Relaxed structures from a DFT study of these cases:
- an O vacancy with added 2 H near the interface of amorphous HfO2 on amorphous SiO2
- an O vacancy near the interface of amorphous HfO2 on amorphous SiO2

They can include metastable forms and reference structures, such as a clean host or a free molecule. Learned potentials proposed many of the starting structures, and made any amorphous part.

A periodic cell (H2Hf40O149Si35, charge +4), relaxed in r2SCAN:
226
Lattice="11 0 0 0 11 0 0 0 24.3671" pbc="T T T"
Si 8.01 2.409 0.197
O 7.113 3.8 0.2
Hf 3.276 10.76 0.249
O 0.785 8.681 0.407
O 1.228 3.295 0.562
Hf 4.363 7.61 0.909
O 7.042 1.306 0.968
O 9.343 2.859 1.061
Hf 10.706 4.702 1.068
O 8.842 5.891 1.204
O 6.287 8.025 1.2
Hf 10.805 10.28 1.196
O 1.586 0.264 1.345
O 9.068 8.737 1.335
Hf 7.3 10.101 1.453
O 9.114 0.19 1.943
O 3.978 0.869 1.895
O 3.351 9.224 1.944
Hf 2.262 2.153 2.063
O 0.658 5.975 2.305
O 4.219 3.344 2.478
O 3.515 6.681 2.527
Hf 5.702 1.939 2.653
Hf 7.873 4.982 2.708
O 0.233 9.091 2.908
O 5.86 10.784 2.901
O 0.287 1.726 3.007
O 7.435 3.025 3.015
Hf 9.3 1.939 3.055
O 9.777 4.262 3.159
Hf 1.73 7.683 3.216
Hf 9.4 8.243 3.35
O 7.624 9.15 3.265
O 1.769 3.686 3.426
Hf 3.714 10.478 3.511
O 6.008 5.296 3.645
Hf 3.916 4.99 3.669
O 2.647 1.112 4.013
O 8.261 6.504 4.047
O 8.231 0.619 4.313
Hf 0.332 5.108 4.319
O 10.927 7.173 4.474
O 5.447 1.7 4.615
O 2.735 8.812 4.552
O 2.185 6.047 4.654
Hf 6.724 10.115 4.778
Hf 1.142 2.11 4.946
O 9.993 2.417 5.175
O 9.324 9.106 5.249
O 4.733 10.183 5.188
O 3.821 3.884 5.413
Hf 6.648 6.264 5.416
O 6.179 8.2 5.375
O 0.31 0.257 5.588
O 4.547 6.293 5.594
O 1.173 3.973 5.857
Hf 9.246 0.394 6.006
O 10.089 5.429 6.053
Hf 4.184 8.371 6.12
Hf 4.414 2.113 6.226
Hf 9.926 7.479 6.323
O 7.561 4.731 6.589
Hf 2.731 5.224 6.603
O 7.376 10.641 6.647
O 2.374 1.655 6.681
Hf 9.333 3.62 6.743
O 8.388 1.884 7.107
O 8.077 7.149 7.059
Hf 0.993 10.225 7.113
O 0.53 8.207 7.322
O 2.902 9.786 7.269
O 4.919 0.51 7.437
O 3.151 7.062 7.532
O 5.807 2.801 7.583
O 9.929 10.38 7.721
O 5.142 8.7 7.93
Hf 6.806 0.939 8.097
O 0.03 3.114 8.079
O 3.282 3.81 8.053
O 1.126 5.636 8.127
O 5.565 5.713 8.317
Hf 7.673 5.742 8.491
Hf 1.852 2.287 8.551
O 1.014 0.396 8.758
O 8.928 4.101 8.754
Hf 4.055 10.422 8.896
Hf 1.726 7.446 8.995
Hf 5.077 3.861 9.178
Hf 4.788 7.361 9.316
Hf 10.869 4.732 9.369
O 9.523 6.452 9.417
O 3.446 1.412 9.485
O 6.133 10.452 9.498
O 8.392 1.03 9.559
O 3.167 8.698 9.664
Hf 10.12 10.802 9.667
O 0.376 8.891 9.908
O 6.962 7.301 9.97
O 6 2.159 10.116
O 6.873 4.535 10.106
O 3.291 6.168 10.053
O 1.308 3.605 10.393
Hf 7.945 2.83 10.493
O 8.956 9.277 10.602
O 0.801 6.314 10.723
H 6.862 6.714 10.739
Hf 10.19 7.648 10.807
O 10.623 1.205 10.951
O 3.993 3.769 10.988
Hf 6.993 9.493 10.963
O 5.176 8.359 11.23
O 4.007 10.675 11.234
O 9.748 3.992 11.286
Hf 4.221 1.755 11.426
Hf 2.558 5.104 11.57
Hf 0.292 2.626 12.04
H 9.468 4.441 12.104
Si 4.176 9.325 12.102
O 7.265 10.924 12.192
O 2.356 1.966 12.324
O 7.884 2.447 12.401
O 2.861 8.655 12.757
O 5.431 1.657 12.949
O 9.864 7.223 12.871
Si 6.993 1.262 13.079
O 1.043 4.38 13.107
O 3.506 5.92 13.088
O 7.356 8.202 13.072
O 5.142 9.693 13.388
O 0.371 1.772 13.813
Si 8.445 7.271 13.832
O 2.217 10.869 13.843
Si 1.939 1.427 13.85
Si 2.253 9.312 14.127
O 7.848 5.835 14.167
Si 6.125 8.701 14.18
O 0.729 8.77 14.216
O 9.719 4.134 14.272
Si 10.765 7.544 14.394
Si 4.36 6.017 14.455
O 5.404 7.302 14.469
O 7.455 0.982 14.588
Si 0.299 4.577 14.572
O 5.134 4.6 14.629
O 0.451 6.192 14.811
O 2.84 2.228 14.88
O 9.323 7.886 15.064
Si 8.453 4.674 15.191
O 7.033 9.466 15.264
O 3.103 9.065 15.454
O 7.252 3.746 15.735
O 3.494 6.222 15.813
Si 7.717 10.91 15.754
O 0.76 3.877 15.923
Si 5.629 3.848 15.994
O 9.289 10.95 16.159
O 4.992 2.375 16.254
Si 3.437 1.934 16.367
O 9.206 5.343 16.432
O 3.071 0.404 16.697
O 0.361 1.414 16.877
Si 3.381 9.837 16.874
O 6.989 0.302 17.123
Si 0.964 2.898 17.216
O 5.093 4.739 17.252
Si 4.194 6.106 17.288
O 4.919 9.828 17.257
Si 10.022 0.668 17.438
O 2.572 2.823 17.409
O 5.262 7.285 17.557
Si 8.978 5.714 17.996
O 2.533 9.033 17.964
O 7.623 6.519 18.114
Si 6.17 10.331 18.106
O 9.182 1.848 18.199
O 3.054 6.382 18.404
O 10.225 6.614 18.449
O 6.984 8.998 18.527
O 0.235 3.423 18.563
Si 6.467 7.471 18.623
O 10.311 10.551 18.57
O 8.797 4.367 18.847
Si 9.729 3.086 19.108
Si 2.657 7.838 19.061
O 5.86 0.176 19.436
O 1.222 7.718 19.715
Si 10.698 7.275 19.842
O 6.022 7.076 20.133
Si 9.831 10.201 20.084
O 3.733 8.308 20.19
O 9.835 8.593 20.23
O 8.343 10.754 20.401
Si 6.915 0.485 20.62
O 9.636 2.789 20.709
O 7.132 2.074 20.753
O 10.546 6.158 21.017
Si 4.803 7.508 21.115
O 10.881 10.91 21.111
Si 8.286 2.805 21.613
O 4.02 6.231 21.722
O 7.794 4.286 22.029
O 6.221 10.982 21.986
O 5.428 8.47 22.289
Si 0.446 0.351 22.546
O 1.152 7.509 22.487
O 1.019 1.886 22.561
Si 10.78 6.589 22.559
O 2.627 4.111 22.79
O 5.227 4.177 22.797
Si 3.912 5.126 22.909
O 1.759 10.31 22.901
O 9.538 7.477 23.047
Si 6.09 9.768 23.001
O 8.44 2.022 23.053
Si 6.715 4.647 23.185
Si 1.651 8.685 23.434
Si 1.983 2.806 23.495
O 6.8 6.199 23.521
O 10.932 5.375 23.629
O 7.509 9.431 23.744
O 10.451 0.055 23.759
O 3.219 8.653 23.862
O 3.073 1.791 24.159
O 3.941 5.94 24.308
Hf 8.094 7.463 24.318
O 5.253 10.277 24.324

A periodic cell (H2Hf40O149Si35, charge +4), relaxed in r2SCAN:
226
Lattice="11 0 0 0 11 0 0 0 24.3671" pbc="T T T"
Si 8.043 2.341 0.219
O 7.112 3.723 0.259
Hf 3.251 10.69 0.273
O 0.797 8.616 0.446
O 1.234 3.252 0.574
O 7.061 1.214 0.938
Hf 4.37 7.554 0.906
O 9.366 2.796 1.089
Hf 10.699 4.666 1.078
O 8.854 5.769 1.138
O 6.289 8.019 1.245
Hf 10.79 10.2 1.233
O 1.56 0.21 1.427
O 9.065 8.659 1.395
Hf 7.309 10.028 1.483
O 3.937 0.807 1.924
O 3.36 9.169 1.943
O 9.132 0.15 2.006
Hf 2.248 2.129 2.073
O 4.198 3.263 2.42
O 0.585 5.972 2.35
O 3.467 6.62 2.493
Hf 5.704 1.865 2.556
Hf 7.845 4.884 2.634
O 5.859 10.713 2.867
O 7.434 2.925 2.977
O 0.232 9.032 2.965
O 0.305 1.726 3.096
Hf 9.297 1.892 3.12
O 9.765 4.192 3.184
Hf 1.738 7.63 3.227
O 7.681 9.186 3.344
O 1.803 3.71 3.383
O 5.939 5.304 3.43
Hf 9.407 8.215 3.468
Hf 3.698 10.426 3.517
Hf 3.849 4.895 3.603
O 8.252 6.48 3.877
O 2.744 1.15 4.171
Hf 0.291 5.072 4.338
O 8.296 0.589 4.433
O 5.554 1.607 4.515
O 2.761 8.773 4.538
O 2.176 6.014 4.641
O 10.928 7.121 4.606
Hf 6.727 10.157 4.804
Hf 1.089 2.088 5
Hf 6.606 6.236 5.206
O 4.722 10.207 5.187
O 9.889 2.418 5.293
O 3.793 3.812 5.373
O 6.181 8.226 5.361
O 9.317 8.967 5.43
O 0.235 0.246 5.586
O 4.568 6.237 5.589
O 1.172 3.941 5.838
O 7.347 4.463 5.855
Hf 4.291 1.924 5.968
O 10.06 5.334 6.105
Hf 9.228 0.479 6.196
Hf 4.229 8.351 6.155
Hf 9.993 7.384 6.461
Hf 8.935 3.722 6.619
Hf 2.739 5.225 6.559
O 2.259 1.583 6.734
O 7.364 10.706 6.701
O 7.99 6.869 6.941
Hf 1.078 10.255 7.076
O 2.935 9.724 7.155
O 4.775 0.498 7.364
O 5.61 2.759 7.36
O 0.599 8.267 7.36
O 8.444 1.902 7.501
O 3.249 7.002 7.568
O 5.138 8.751 7.944
O 10.116 10.481 7.857
O 1.162 5.649 8.03
Hf 6.599 0.991 8.093
O 3.182 3.837 8.057
O 0.005 3.01 8.193
Hf 1.842 2.298 8.609
O 8.731 4.321 8.65
Hf 7.739 6.2 8.756
O 1.463 0.221 8.892
O 5.775 5.548 8.88
Hf 3.837 10.516 8.887
Hf 1.761 7.393 9.025
Hf 4.96 3.688 9.053
O 9.765 6.694 9.071
Hf 10.845 4.712 9.229
Hf 4.855 7.482 9.417
O 3.699 1.694 9.523
O 5.805 10.764 9.544
O 3.168 8.731 9.638
O 8.281 0.353 9.659
O 6.573 2.555 9.714
O 7.002 7.797 9.671
Hf 10.333 10.573 9.794
O 3.291 6.255 10.114
O 0.467 8.787 10.077
Hf 8.531 2.376 10.164
O 1.354 3.613 10.378
O 10.498 1.375 10.643
Hf 7.128 9.701 10.619
O 0.781 6.201 10.69
O 9.13 9.21 10.792
Hf 10.178 7.505 10.883
O 4.09 3.804 11.013
O 9.779 3.934 10.967
O 8.27 5.871 11.111
O 5.233 8.582 11.192
H 8.817 4.996 11.257
O 3.781 10.775 11.284
Hf 2.572 5.112 11.546
Hf 4.053 1.798 11.561
H 7.572 5.925 11.782
Hf 0.152 2.78 11.989
O 8.139 2.171 12.077
Si 4.187 9.44 12.114
O 7.201 10.743 12.229
O 2.216 1.995 12.339
O 5.599 1.769 12.722
O 2.894 8.685 12.752
Si 7.111 1.203 12.914
O 9.89 7.211 12.969
O 0.97 4.367 13.106
O 3.433 5.944 13.1
O 7.368 8.189 13.124
O 5.087 9.797 13.436
O 0.167 1.743 13.689
Si 1.729 1.404 13.837
O 2.058 10.86 13.817
Si 8.445 7.298 13.909
Si 6.125 8.768 14.12
Si 2.247 9.308 14.116
O 7.824 5.857 14.221
O 9.663 4.107 14.289
O 0.755 8.71 14.252
Si 4.326 6.092 14.441
O 5.344 7.384 14.414
O 7.509 1.046 14.471
Si 10.764 7.516 14.46
Si 0.23 4.562 14.585
O 5.109 4.671 14.593
O 2.66 2.189 14.861
O 0.433 6.154 14.877
Si 8.411 4.661 15.205
O 9.334 7.88 15.152
O 7.009 9.542 15.23
O 3.096 9.11 15.45
O 7.193 3.734 15.712
Si 7.684 10.988 15.683
O 3.481 6.273 15.817
O 0.698 3.832 15.915
Si 5.572 3.874 15.942
O 4.888 2.411 16.13
O 9.238 10.986 16.164
Si 3.35 1.943 16.324
O 9.169 5.288 16.465
O 3.037 0.417 16.703
O 0.325 1.402 16.897
Si 3.363 9.854 16.88
O 6.911 0.397 17.032
Si 0.916 2.892 17.225
O 5.063 4.744 17.225
Si 4.196 6.131 17.28
O 4.894 9.85 17.275
O 2.528 2.835 17.396
Si 9.98 0.664 17.453
O 5.28 7.3 17.536
Si 8.96 5.697 18.017
O 2.53 9.038 17.979
Si 6.175 10.387 18.05
O 7.64 6.554 18.135
O 9.146 1.838 18.232
O 3.074 6.397 18.415
O 7.01 9.053 18.445
O 10.235 6.568 18.455
O 0.195 3.424 18.572
Si 6.482 7.529 18.594
O 10.284 10.539 18.576
O 8.756 4.364 18.889
Si 9.695 3.083 19.129
Si 2.652 7.843 19.075
O 5.895 0.204 19.406
O 1.212 7.704 19.719
Si 10.693 7.244 19.843
O 6.032 7.158 20.111
Si 9.823 10.168 20.091
O 3.701 8.293 20.238
O 9.819 8.558 20.225
O 8.346 10.734 20.426
Si 6.918 0.463 20.625
O 9.628 2.782 20.732
O 7.126 2.05 20.806
O 10.542 6.125 21.021
Si 4.804 7.487 21.117
O 10.876 10.853 21.137
Si 8.289 2.783 21.646
O 4.073 6.16 21.697
O 6.208 10.913 21.966
O 7.798 4.258 22.099
O 5.42 8.406 22.333
O 1.137 7.472 22.496
Si 0.429 0.296 22.575
O 1.002 1.831 22.587
Si 10.775 6.538 22.566
O 2.639 4.044 22.785
O 5.231 4.112 22.845
Si 3.918 5.072 22.899
O 1.746 10.259 22.942
Si 6.082 9.724 23.011
O 8.474 1.986 23.072
O 9.526 7.413 23.066
Si 6.709 4.593 23.251
Si 1.98 2.753 23.504
Si 1.643 8.627 23.459
O 10.96 5.327 23.634
O 6.766 6.14 23.621
O 7.499 9.383 23.765
O 10.445 10.988 23.798
O 3.212 8.593 23.874
O 3.049 1.727 24.188
O 3.917 5.9 24.29
O 5.219 10.252 24.309
Hf 8.099 7.412 24.352

A periodic cell (H2Hf40O149Si35, charge +4), relaxed in r2SCAN:
226
Lattice="11 0 0 0 11 0 0 0 24.3671" pbc="T T T"
Si 8.008 2.416 0.2
O 7.111 3.811 0.204
Hf 3.284 10.762 0.245
O 0.783 8.685 0.399
O 1.235 3.292 0.553
Hf 4.373 7.616 0.91
O 7.042 1.311 0.968
O 9.341 2.869 1.062
Hf 10.72 4.702 1.067
O 8.861 5.886 1.182
O 6.299 8.025 1.207
Hf 10.812 10.286 1.195
O 1.595 0.264 1.33
O 9.073 8.741 1.333
Hf 7.303 10.101 1.456
O 9.119 0.193 1.941
O 3.993 0.866 1.884
O 3.353 9.223 1.948
Hf 2.277 2.152 2.05
O 0.672 5.977 2.303
O 4.225 3.339 2.464
O 3.518 6.687 2.523
Hf 5.709 1.942 2.66
Hf 7.88 4.975 2.677
O 0.242 9.094 2.903
O 5.869 10.793 2.907
O 0.297 1.735 2.989
O 7.443 3.023 3.018
Hf 9.31 1.939 3.053
O 9.785 4.269 3.154
Hf 1.74 7.69 3.214
Hf 9.406 8.247 3.343
O 7.634 9.162 3.27
O 1.79 3.694 3.414
Hf 3.725 10.48 3.509
O 6.007 5.301 3.604
Hf 3.909 4.986 3.652
O 2.64 1.103 3.975
O 8.264 6.508 4.006
O 8.245 0.619 4.319
Hf 0.346 5.108 4.313
O 10.931 7.173 4.467
O 5.45 1.714 4.626
O 2.742 8.816 4.558
O 2.192 6.051 4.654
Hf 6.734 10.128 4.787
Hf 1.161 2.106 4.931
O 10.009 2.414 5.152
O 9.346 9.109 5.241
O 4.742 10.19 5.189
O 3.847 3.899 5.399
Hf 6.647 6.272 5.361
O 6.191 8.211 5.37
O 0.336 0.259 5.583
O 4.557 6.309 5.574
O 1.192 3.967 5.847
Hf 9.271 0.37 6.006
O 10.105 5.431 6.052
Hf 4.2 8.377 6.116
Hf 4.458 2.157 6.259
Hf 9.95 7.483 6.317
O 7.553 4.747 6.519
O 2.424 1.662 6.642
Hf 2.742 5.226 6.603
Hf 9.321 3.616 6.69
O 7.396 10.634 6.66
O 8.093 7.163 7.039
O 8.413 1.867 7.091
Hf 1.014 10.203 7.094
O 0.571 8.178 7.306
O 2.935 9.806 7.254
O 4.966 0.531 7.451
O 3.177 7.058 7.539
O 5.876 2.812 7.617
O 9.959 10.335 7.702
O 5.159 8.711 7.934
O 0.013 3.087 8.05
O 3.343 3.783 8.015
Hf 6.852 0.942 8.12
O 1.165 5.59 8.138
O 5.565 5.708 8.313
Hf 7.659 5.764 8.436
Hf 1.871 2.283 8.506
O 1.027 0.398 8.716
O 8.864 4.082 8.682
Hf 4.079 10.417 8.879
Hf 1.727 7.398 8.999
Hf 5.101 3.859 9.199
Hf 4.777 7.358 9.305
Hf 10.832 4.657 9.372
O 9.513 6.398 9.399
O 3.46 1.418 9.473
O 6.193 10.45 9.508
O 8.496 1.109 9.578
O 3.161 8.7 9.647
Hf 10.149 10.755 9.675
O 6.961 7.31 9.945
O 0.363 8.829 9.894
O 6.893 4.58 10.119
O 3.287 6.165 10.065
O 6.043 2.179 10.152
O 1.386 3.558 10.316
Hf 8.05 2.946 10.415
O 8.944 9.239 10.586
O 0.783 6.261 10.722
H 6.876 6.689 10.689
Hf 10.175 7.591 10.796
O 4.014 3.775 11
Hf 6.998 9.472 10.979
O 10.828 0.888 11.095
O 9.833 3.709 11.067
O 5.173 8.345 11.22
O 4.049 10.678 11.21
Hf 4.238 1.761 11.405
Hf 2.532 5.084 11.567
Hf 0.324 2.568 11.889
Si 4.188 9.332 12.084
O 7.337 10.972 12.155
O 2.4 1.934 12.325
O 7.92 2.481 12.526
O 2.872 8.704 12.76
O 9.845 7.218 12.863
O 5.449 1.661 12.956
O 0.992 4.335 13.036
Si 6.964 1.196 13.123
O 3.446 5.923 13.095
O 7.353 8.206 13.084
H 8.526 2.931 13.155
O 5.191 9.713 13.345
Si 1.887 1.444 13.835
O 0.342 1.884 13.769
Si 8.445 7.27 13.836
O 2.041 10.867 13.882
Si 2.242 9.321 14.137
O 7.823 5.852 14.209
Si 6.112 8.69 14.179
O 9.595 4.02 14.296
O 0.782 8.645 14.264
O 5.359 7.308 14.441
Si 10.761 7.468 14.39
Si 0.215 4.447 14.492
Si 4.309 6.027 14.455
O 7.458 0.952 14.616
O 5.085 4.611 14.637
O 0.348 6.065 14.765
O 2.819 2.2 14.874
O 9.334 7.874 15.064
Si 8.408 4.688 15.234
O 7.006 9.445 15.286
O 3.157 9.119 15.431
O 7.199 3.76 15.756
O 3.458 6.251 15.819
Si 7.706 10.871 15.791
O 0.697 3.806 15.87
Si 5.576 3.861 16.005
O 9.275 10.915 16.184
O 4.958 2.381 16.258
Si 3.402 1.938 16.368
O 9.194 5.333 16.458
O 3.054 0.415 16.733
O 0.345 1.38 16.892
Si 3.373 9.851 16.882
O 6.971 0.293 17.144
Si 0.924 2.883 17.192
O 5.04 4.746 17.262
Si 4.158 6.123 17.293
O 4.897 9.835 17.306
O 2.533 2.842 17.391
Si 10.008 0.644 17.461
O 5.243 7.291 17.551
O 2.503 9.024 17.937
Si 8.956 5.709 18.019
O 7.597 6.511 18.117
Si 6.155 10.331 18.141
O 9.164 1.83 18.209
O 3.027 6.393 18.415
O 0.2 3.428 18.535
O 10.198 6.614 18.47
O 6.972 8.995 18.544
Si 6.444 7.468 18.624
O 10.288 10.529 18.592
O 8.767 4.358 18.862
Si 9.709 3.079 19.107
Si 2.631 7.853 19.06
O 5.855 0.18 19.467
O 1.195 7.746 19.715
Si 10.68 7.278 19.857
O 5.993 7.071 20.129
Si 9.815 10.193 20.111
O 3.713 8.324 20.184
O 9.807 8.585 20.261
O 8.332 10.755 20.432
Si 6.91 0.498 20.648
O 9.637 2.787 20.71
O 7.132 2.087 20.762
O 10.555 6.151 21.025
Si 4.782 7.522 21.111
O 10.879 10.905 21.118
Si 8.29 2.814 21.619
O 4.001 6.249 21.728
O 6.214 0.008 22.017
O 7.805 4.298 22.037
O 5.423 8.489 22.272
Si 0.452 0.354 22.547
O 1.165 7.51 22.484
O 1.028 1.887 22.551
Si 10.796 6.587 22.564
O 2.635 4.114 22.786
O 5.233 4.194 22.785
Si 3.913 5.136 22.909
O 1.765 10.312 22.896
O 9.553 7.475 23.05
Si 6.092 9.77 23.007
O 8.44 2.03 23.057
Si 6.719 4.66 23.186
Si 1.656 8.688 23.432
Si 1.991 2.808 23.487
O 6.801 6.212 23.52
O 10.955 5.373 23.629
O 7.515 9.429 23.738
O 10.457 0.066 23.761
O 3.224 8.656 23.863
O 3.083 1.792 24.148
O 3.949 5.944 24.311
Hf 8.106 7.466 24.315
O 5.262 10.259 24.342

A periodic cell (H2Hf40O149Si35, charge +4), relaxed in r2SCAN:
226
Lattice="11 0 0 0 11 0 0 0 24.3671" pbc="T T T"
Si 8.016 2.368 0.197
O 7.101 3.751 0.211
Hf 3.255 10.726 0.238
O 0.756 8.645 0.397
O 1.218 3.264 0.552
O 7.041 1.248 0.937
Hf 4.365 7.6 0.888
O 9.351 2.82 1.05
Hf 10.704 4.684 1.063
O 8.841 5.814 1.151
O 6.292 8.022 1.219
Hf 10.791 10.247 1.196
O 1.563 0.238 1.327
O 9.056 8.698 1.35
Hf 7.299 10.065 1.464
O 3.974 0.826 1.866
O 3.336 9.198 1.942
O 9.121 0.17 1.965
Hf 2.263 2.12 2.041
O 0.644 5.969 2.307
O 4.215 3.298 2.394
O 3.488 6.67 2.481
Hf 5.71 1.907 2.589
Hf 7.868 4.939 2.676
O 0.244 9.077 2.917
O 5.865 10.768 2.893
O 0.306 1.736 3.017
O 7.437 2.976 2.961
Hf 9.316 1.927 3.072
O 9.791 4.235 3.149
Hf 1.752 7.68 3.207
O 7.658 9.201 3.308
O 1.822 3.697 3.385
O 5.954 5.358 3.445
Hf 9.403 8.251 3.382
Hf 3.727 10.464 3.508
Hf 3.881 4.938 3.559
O 8.268 6.538 3.917
O 2.648 1.096 3.973
Hf 0.352 5.078 4.307
O 8.287 0.622 4.368
O 10.937 7.146 4.502
O 5.499 1.688 4.564
O 2.202 6.044 4.616
O 2.77 8.803 4.552
Hf 6.743 10.17 4.816
Hf 1.163 2.103 4.944
O 10.003 2.443 5.184
Hf 6.616 6.26 5.241
O 4.742 10.233 5.205
O 3.909 3.916 5.347
O 9.35 9.049 5.323
O 6.221 8.252 5.387
O 0.35 0.272 5.624
O 4.575 6.326 5.572
O 1.27 3.962 5.832
O 7.447 4.486 5.774
Hf 9.287 0.427 6.08
O 10.147 5.368 6.063
Hf 4.244 8.405 6.133
Hf 4.514 2.159 6.176
Hf 9.98 7.419 6.328
Hf 2.791 5.269 6.53
O 2.488 1.681 6.613
Hf 9.03 3.71 6.55
O 7.418 10.68 6.696
O 8.069 6.883 6.976
Hf 1.027 10.197 7.121
O 8.461 1.887 7.206
O 0.575 8.182 7.308
O 2.951 9.822 7.279
O 4.995 0.584 7.463
O 5.897 2.871 7.543
O 3.215 7.088 7.491
O 10.011 10.397 7.775
O 5.184 8.76 7.945
O 3.386 3.836 7.983
O 0.059 3.055 8.123
O 1.23 5.629 8.093
Hf 6.863 1 8.172
Hf 1.922 2.311 8.448
O 5.705 5.692 8.48
O 8.758 4.273 8.577
O 1.151 0.413 8.752
Hf 7.72 6.093 8.756
Hf 4.102 10.476 8.891
Hf 1.832 7.434 8.966
Hf 5.064 3.865 9.114
Hf 10.857 4.684 9.229
O 9.669 6.556 9.373
Hf 4.91 7.463 9.404
O 3.562 1.554 9.495
O 6.196 10.521 9.538
O 8.573 1.065 9.669
O 3.253 8.735 9.674
Hf 10.269 10.787 9.739
O 7.009 7.589 9.878
O 0.502 8.909 9.896
O 6.181 2.316 10.04
O 3.402 6.204 10.012
O 1.506 3.634 10.259
O 7.127 4.743 10.529
Hf 8.156 2.835 10.559
O 0.916 6.329 10.704
O 9.094 9.295 10.664
Hf 10.336 7.667 10.832
Hf 7.088 9.454 10.926
O 4.104 3.845 11.035
O 9.953 3.772 10.951
O 10.916 0.939 11.195
O 4.097 10.777 11.233
O 5.203 8.442 11.32
H 6.742 5.066 11.352
Hf 4.252 1.832 11.462
Hf 2.614 5.202 11.536
Hf 0.46 2.69 11.736
Si 4.233 9.462 12.157
O 7.337 10.902 12.216
O 2.422 1.842 12.421
O 8.102 2.415 12.499
O 9.855 7.162 12.831
O 2.824 8.976 12.763
O 5.578 1.755 12.891
O 1.123 4.379 12.938
Si 7.093 1.233 13.087
O 3.489 6.092 13.073
O 7.371 8.21 13.094
O 5.177 9.778 13.469
H 9.088 3.176 13.685
Si 8.461 7.252 13.801
Si 1.782 1.435 13.9
O 0.381 2.317 13.85
O 1.429 10.877 13.956
O 7.848 5.806 14.139
Si 2.083 9.415 14.144
Si 6.163 8.743 14.2
O 9.493 3.833 14.33
O 0.885 8.347 14.28
Si 0.32 4.124 14.409
Si 10.775 7.251 14.375
Si 4.307 6.13 14.464
O 5.414 7.357 14.513
O 7.485 0.999 14.626
O 5.002 4.66 14.63
O 0.18 5.777 14.674
O 2.794 1.962 14.986
O 9.376 7.763 15.052
Si 8.322 4.69 15.246
O 7.113 9.464 15.28
O 3.053 9.402 15.406
O 7.111 3.787 15.755
O 3.429 6.353 15.814
Si 7.764 10.907 15.776
O 0.687 3.772 15.929
Si 5.492 3.888 15.99
O 9.339 10.961 16.158
O 4.93 2.396 16.26
O 9.168 5.273 16.445
Si 3.403 1.916 16.497
Si 3.397 9.893 16.923
O 0.403 1.367 16.964
O 3.111 0.462 17.084
O 7.041 0.282 17.153
O 4.957 4.762 17.246
O 4.967 9.808 17.158
Si 0.938 2.886 17.265
Si 4.095 6.144 17.299
O 2.549 2.914 17.435
Si 10.036 0.639 17.478
O 5.184 7.289 17.611
O 2.574 8.975 17.933
Si 8.925 5.685 18.006
O 7.548 6.464 18.069
Si 6.176 10.299 18.087
O 9.184 1.83 18.205
O 2.959 6.356 18.424
O 10.156 6.606 18.452
O 6.971 8.958 18.523
O 0.2 3.431 18.595
Si 6.427 7.441 18.631
O 10.272 10.501 18.593
O 8.751 4.344 18.864
Si 9.696 3.072 19.128
Si 2.612 7.825 19.077
O 5.825 0.133 19.416
O 1.153 7.771 19.686
Si 10.648 7.266 19.843
O 6.005 7.053 20.145
Si 9.781 10.167 20.108
O 3.692 8.267 20.211
O 9.761 8.559 20.256
O 8.296 10.733 20.402
Si 6.864 0.453 20.617
O 9.593 2.761 20.72
O 7.084 2.042 20.756
O 10.539 6.13 21.003
Si 4.777 7.469 21.126
O 10.837 10.878 21.122
Si 8.24 2.772 21.618
O 4.004 6.18 21.712
O 7.756 4.255 22.039
O 6.17 10.934 21.976
O 5.405 8.42 22.304
O 1.131 7.49 22.465
Si 0.413 0.323 22.551
O 0.988 1.857 22.553
Si 10.77 6.555 22.551
O 2.608 4.077 22.779
O 5.204 4.138 22.822
Si 3.89 5.09 22.914
O 1.727 10.282 22.894
O 8.418 1.984 23.045
O 9.517 7.427 23.041
Si 6.074 9.725 23.004
Si 6.691 4.612 23.211
Si 1.624 8.657 23.427
Si 1.961 2.773 23.484
O 10.947 5.344 23.615
O 6.77 6.164 23.553
O 7.5 9.395 23.733
O 10.42 0.027 23.764
O 3.192 8.626 23.853
O 3.054 1.753 24.136
O 3.918 5.923 24.3
Hf 8.086 7.426 24.328
O 5.23 10.223 24.323
